Relaxed structures from a DFT study of HfF4 adsorbed on amorphous Si3N4 with 4.3 NH2 and 4.3 NH per nm²

They can include metastable forms and reference structures, such as a clean host or a free molecule. Learned potentials proposed many of the starting structures, and made any amorphous part.

A slab (F4H28HfN46Si31), relaxed in r2SCAN+rVV10 with the first 39 atoms held:
110
Lattice="10.7284 0 0 0.5929 10.8538 0 0 0 30" pbc="T T F"
H 2.188 4.547 5
H 5.754 2.33 5.18
H 10.494 4.261 5.169
H 3.997 7.335 5.398
H 6.981 8.052 5.417
H 3.483 2.948 5.589
H 6.258 10.457 5.727
H 5.228 4.859 5.786
Si 1.007 4.577 5.898
H 1.956 8.568 6.009
H 10.335 1.802 6.179
N 3.734 6.919 6.282
Si 5.192 1.868 6.478
N 3.711 2.662 6.536
N 8.811 6.255 6.483
H 2.967 10.382 6.474
N 5.474 0.144 6.553
H 8.732 0.884 6.606
H 11.187 8.916 6.608
N 0.959 6.191 6.706
Si 7.428 7.49 6.714
N 8.138 0.096 6.828
Si 4.791 5.75 6.882
Si 2.231 7.385 6.867
N 10.335 8.554 7.019
N 1.193 3.546 7.276
Si 10.277 6.88 7.401
N 3.258 10.443 7.433
Si 10.619 2.415 7.501
N 6.178 6.616 7.522
Si 6.697 0.455 7.707
N 6.376 2.136 7.84
Si 2.889 3.427 7.774
Si 9.291 9.658 7.783
Si 8.696 4.95 7.914
N 7.897 8.588 7.904
N 9.094 3.269 7.985
N 3.942 4.813 8.137
N 2.371 7.853 8.543
Si 2.259 0.8 8.607
N 0.539 1.138 8.559
Si 3.477 9.26 8.638
Si 7.499 3.029 8.839
N 9.797 5.967 8.786
N 7.274 4.739 8.89
N 3.083 2.257 8.988
N 4.979 8.658 9.037
Si 6.645 8.912 9.04
Si 6.423 6.199 9.217
N 7.102 10.528 9.342
N 9.642 10.521 9.314
Si 3.914 5.096 9.824
N 3.397 10.569 9.819
Si 10.526 0.253 9.883
Si 1.959 7.067 10.112
N 7.031 7.588 10.094
N 5.004 6.283 10.228
N 2.288 5.342 10.282
Si 10.015 5.76 10.449
N 7.802 2.463 10.459
Si 8.418 10.339 10.512
Si 3.667 2.446 10.609
N 4.624 3.799 10.608
Si 4.722 7.931 10.638
N 0.974 9.672 10.592
N 10.502 4.121 10.809
N 11.1 7.058 10.767
N 4.761 1.263 11.197
N 3.042 7.985 11.152
Si 4.424 10.697 11.213
N 10.483 1.345 11.263
Si 9.429 2.772 11.276
Si 1.425 4.242 11.37
Si 10.616 8.585 11.428
N 8.936 8.86 11.356
N 2.203 2.687 11.533
H 5.097 4.006 11.485
N 8.709 6.027 11.519
Si 6.464 1.784 11.557
Si 7.883 7.509 11.57
N 5.289 9.268 11.617
Si 2.141 9.346 11.833
N 7.404 0.401 11.9
Si 1.274 1.394 12.166
H 8.536 5.295 12.198
N 2.985 10.819 12.341
H 5.318 9.143 12.624
H 7.843 10.685 12.721
N 6.187 2.884 12.819
N 9.074 3.202 12.918
N 0.838 8.86 12.854
N 1.354 4.768 13.023
N 6.996 7.47 13.037
H 6.936 3.432 13.209
H 1.004 5.707 13.18
H 5.395 2.728 13.434
H 9.853 3.677 13.364
H 8.707 2.483 13.528
H 2.228 4.664 13.529
H 7.132 6.671 13.638
H 6.828 8.291 13.598
H 0.897 8.402 13.749
N 1.009 1.586 13.913
F 3.695 2.125 14.045
H 0.167 1.119 14.24
H 0.98 2.563 14.198
F 5.126 10.23 14.354
Hf 2.923 0.423 14.693
F 2.283 9.814 15.041
F 2.973 0.993 16.51

A slab (F4H28HfN46Si31), relaxed in r2SCAN+rVV10 with the first 39 atoms held:
110
Lattice="10.7284 0 0 0.5929 10.8538 0 0 0 30" pbc="T T F"
H 2.188 4.547 5
H 5.754 2.33 5.18
H 10.494 4.261 5.169
H 3.997 7.335 5.398
H 6.981 8.052 5.417
H 3.483 2.948 5.589
H 6.258 10.457 5.727
H 5.228 4.859 5.786
Si 1.007 4.577 5.898
H 1.956 8.568 6.009
H 10.335 1.802 6.179
N 3.734 6.919 6.282
Si 5.192 1.868 6.478
N 3.711 2.662 6.536
N 8.811 6.255 6.483
H 2.967 10.382 6.474
N 5.474 0.144 6.553
H 8.732 0.884 6.606
H 11.187 8.916 6.608
N 0.959 6.191 6.706
Si 7.428 7.49 6.714
N 8.138 0.096 6.828
Si 4.791 5.75 6.882
Si 2.231 7.385 6.867
N 10.335 8.554 7.019
N 1.193 3.546 7.276
Si 10.277 6.88 7.401
N 3.258 10.443 7.433
Si 10.619 2.415 7.501
N 6.178 6.616 7.522
Si 6.697 0.455 7.707
N 6.376 2.136 7.84
Si 2.889 3.427 7.774
Si 9.291 9.658 7.783
Si 8.696 4.95 7.914
N 7.897 8.588 7.904
N 9.094 3.269 7.985
N 3.942 4.813 8.137
N 2.371 7.853 8.543
Si 2.253 0.803 8.599
N 0.535 1.126 8.565
Si 3.477 9.259 8.633
Si 7.496 3.033 8.835
N 9.797 5.969 8.784
N 7.272 4.74 8.884
N 3.068 2.266 8.999
N 4.978 8.651 9.034
Si 6.647 8.91 9.046
Si 6.43 6.203 9.217
N 7.115 10.53 9.344
N 9.676 10.473 9.333
Si 3.91 5.11 9.823
N 3.399 10.573 9.796
Si 10.559 0.214 9.919
Si 1.946 7.091 10.116
N 7.054 7.583 10.088
N 5.013 6.287 10.234
N 2.284 5.36 10.28
Si 10.006 5.773 10.447
N 7.791 2.476 10.461
Si 8.428 10.331 10.519
Si 3.655 2.465 10.615
N 4.623 3.81 10.606
Si 4.698 7.931 10.639
N 1.02 9.69 10.74
N 10.501 4.138 10.813
N 11.086 7.077 10.769
N 4.746 1.275 11.209
N 10.479 1.373 11.248
N 3.035 7.964 11.167
Si 4.416 10.701 11.164
Si 9.424 2.79 11.268
Si 1.42 4.281 11.377
N 8.928 8.87 11.392
H 5.087 4.021 11.486
N 8.684 6.014 11.503
Si 10.617 8.601 11.461
Si 6.459 1.788 11.55
N 2.213 2.734 11.575
Si 7.888 7.511 11.575
N 5.282 9.285 11.583
N 7.399 0.408 11.898
Si 1.254 1.431 12.142
Si 2.196 9.242 12.078
N 2.377 0.032 12.284
H 8.609 5.351 12.264
H 5.444 9.158 12.574
H 7.838 10.696 12.721
N 6.176 2.884 12.829
N 9.078 3.191 12.923
N 1.32 4.834 13.022
N 0.757 8.799 12.951
H 0.927 5.761 13.143
N 7.038 7.51 13.057
H 6.949 3.399 13.222
H 9.867 3.65 13.37
H 8.733 2.445 13.514
H 5.446 2.662 13.496
H 2.196 4.798 13.532
H 6.699 6.659 13.474
H 6.969 8.291 13.688
F 3.161 8.946 13.687
H 0.78 8.197 13.76
N 1.017 1.507 13.903
H 0.14 1.098 14.214
H 1.091 2.442 14.295
Hf 2.943 0.096 14.416
F 5.359 10.278 14.408
F 3.692 1.877 14.535
F 2.65 10.532 16.05

A slab (F4H28HfN46Si31), relaxed in r2SCAN+rVV10 with the first 39 atoms held:
110
Lattice="10.7284 0 0 0.5929 10.8538 0 0 0 30" pbc="T T F"
H 2.188 4.547 5
H 5.754 2.33 5.18
H 10.494 4.261 5.169
H 3.997 7.335 5.398
H 6.981 8.052 5.417
H 3.483 2.948 5.589
H 6.258 10.457 5.727
H 5.228 4.859 5.786
Si 1.007 4.577 5.898
H 1.956 8.568 6.009
H 10.335 1.802 6.179
N 3.734 6.919 6.282
Si 5.192 1.868 6.478
N 3.711 2.662 6.536
N 8.811 6.255 6.483
H 2.967 10.382 6.474
N 5.474 0.144 6.553
H 8.732 0.884 6.606
H 11.187 8.916 6.608
N 0.959 6.191 6.706
Si 7.428 7.49 6.714
N 8.138 0.096 6.828
Si 4.791 5.75 6.882
Si 2.231 7.385 6.867
N 10.335 8.554 7.019
N 1.193 3.546 7.276
Si 10.277 6.88 7.401
N 3.258 10.443 7.433
Si 10.619 2.415 7.501
N 6.178 6.616 7.522
Si 6.697 0.455 7.707
N 6.376 2.136 7.84
Si 2.889 3.427 7.774
Si 9.291 9.658 7.783
Si 8.696 4.95 7.914
N 7.897 8.588 7.904
N 9.094 3.269 7.985
N 3.942 4.813 8.137
N 2.371 7.853 8.543
Si 2.263 0.791 8.617
N 0.54 1.134 8.553
Si 3.495 9.255 8.621
Si 7.499 3.032 8.843
N 9.798 5.975 8.789
N 7.274 4.745 8.886
N 3.061 2.267 9.009
N 4.983 8.614 8.989
Si 6.637 8.918 9.038
Si 6.428 6.203 9.219
N 7.095 10.533 9.337
N 9.638 10.52 9.311
Si 3.924 5.086 9.829
N 3.439 10.548 9.799
Si 10.514 0.276 9.881
Si 1.976 7.05 10.101
N 7.022 7.601 10.119
N 5.015 6.275 10.244
N 2.3 5.328 10.298
Si 10.026 5.754 10.446
N 7.798 2.492 10.469
Si 8.409 10.324 10.509
Si 3.648 2.45 10.633
N 4.63 3.789 10.614
Si 4.729 7.936 10.615
N 0.971 9.695 10.601
N 10.511 4.124 10.807
N 0.397 7.049 10.779
N 3.045 7.98 11.132
N 4.746 1.276 11.225
Si 4.409 10.704 11.246
N 10.485 1.36 11.256
Si 9.437 2.779 11.28
N 8.986 8.857 11.345
Si 1.423 4.243 11.403
Si 10.648 8.583 11.389
Si 6.455 1.765 11.54
H 5.106 3.997 11.489
N 8.714 6.026 11.506
N 2.215 2.699 11.616
Si 7.927 7.526 11.566
N 5.255 9.271 11.588
Si 2.19 9.37 11.781
N 7.28 0.316 11.867
Si 1.276 1.357 12.208
H 8.57 5.344 12.24
N 2.962 10.831 12.275
H 5.842 9.151 12.408
H 7.749 0.137 12.751
N 6.235 2.878 12.822
N 9.099 3.168 12.938
N 0.894 8.819 12.885
N 1.269 4.807 13.032
N 7.105 7.702 13.065
H 7.055 3.353 13.178
H 0.79 5.684 13.185
H 9.846 3.712 13.361
H 6.553 6.941 13.436
H 1.101 7.986 13.432
H 8.841 2.394 13.544
H 5.586 2.622 13.552
H 2.09 4.766 13.622
H 7.638 8.133 13.809
F 9.022 0.114 13.95
N 0.821 1.351 13.911
H 0.207 2.098 14.218
H 1.663 1.388 14.482
Hf 11.17 10.158 14.87
F 2.309 9.704 15.13
F 10.288 8.53 15.392
F 10.39 0.38 16.438
